SrAuZn2Ge (I4mm)

This crystal was built from CaAuZn2Ge (I4mm; itself a constructed crystal) by replacing Ca by Sr.

Method
We optimised the atoms and lattice with plane-wave r2SCAN in our DFT code, keeping the symmetry. For comparison we relaxed it with PBEsol (our DFT code).

Computing times, on virtual CPUs of a shared AMD EPYC server
Method | k-points | One run
r2SCAN (our DFT code) | 9×9×9 | 70 s on 1 CPU
PBEsol (our DFT code) | 9×9×9 | 50 s on 1 CPU
OFR2 (VASP) | 9×9×9 | not given
MS2 (GPAW) | 9×9×9 | not given
HSE06 (our DFT code) | 7×7×7 | 82 s on 4 CPUs
HISS (our DFT code) | 7×7×7 | 98 s on 4 CPUs
One run is the wall time to compute the 5-atom cell from scratch, at fixed geometry with those k-points, plus any analysis of its bands, orbitals and charges, which differs between methods.

The plasma energy is the unscreened one, from the bands' slopes on the Fermi surface, which was sampled on a fine grid of its own, and not on the k-mesh. It is not the plasmon's energy, which is shifted by transitions between bands. Among metals that have been measured, Drude fits to optical data mostly come within 10% of such values for simple and noble metals. They are up to about 40% lower for transition metals and their compounds, and lower still for strongly correlated ones. The mean over directions is a root mean square. Spin-orbit coupling can matter with Au: in tests on metals with 5d elements, it lowered the plasma energy by 5% typically and 17% at most. The resistivity is only the part that phonons cause in a perfect, ordered crystal, by the Boltzmann equation with harmonic phonons and no thermal expansion. In tests, half of 74 compounds measured 1.1 to 2 times r2SCAN's value, or 1.2 to 2.1 times PBEsol's, in part from their defects. A quarter measured more, carbides often several times as much, and a few about a third less than was computed. Spin-orbit coupling is left out, and can matter with Au: in tests with Ta, W, Re, Ir and Pt, leaving it out put the resistivity 4 to 36% low. The mean over directions is the inverse of the mean conductivity, and is near a polycrystal's value.

Structure
The crystal is tetragonal (I4mm). Its primitive cell in extended XYZ format, in Å:
5
Lattice="-4.3038 0 0 0 4.3038 0 2.1519 -2.1519 -5.528" pbc="T T T"
Sr 0 0 -0.043
Zn -2.152 0 -2.873
Zn 0 2.152 -2.873
Ge 0 0 -4.275
Au -2.152 2.152 -1.36

Properties
Property | r2SCAN | PBEsol
Formation energy (eV/atom) | −0.531 | −0.490
Volume per atom (Å³) | 20.48 | 20.00
Resistivity from phonons at 300 K (mean over directions), in μΩ cm | 14.3 | 13.1
Drude plasma energy (mean over directions), in eV | 5.42 | 5.44

It has no band gap in r2SCAN. It has none in HSE06 or HISS either.

Stability
At 0 K, r2SCAN finds no imaginary vibration in a supercell of 135 atoms.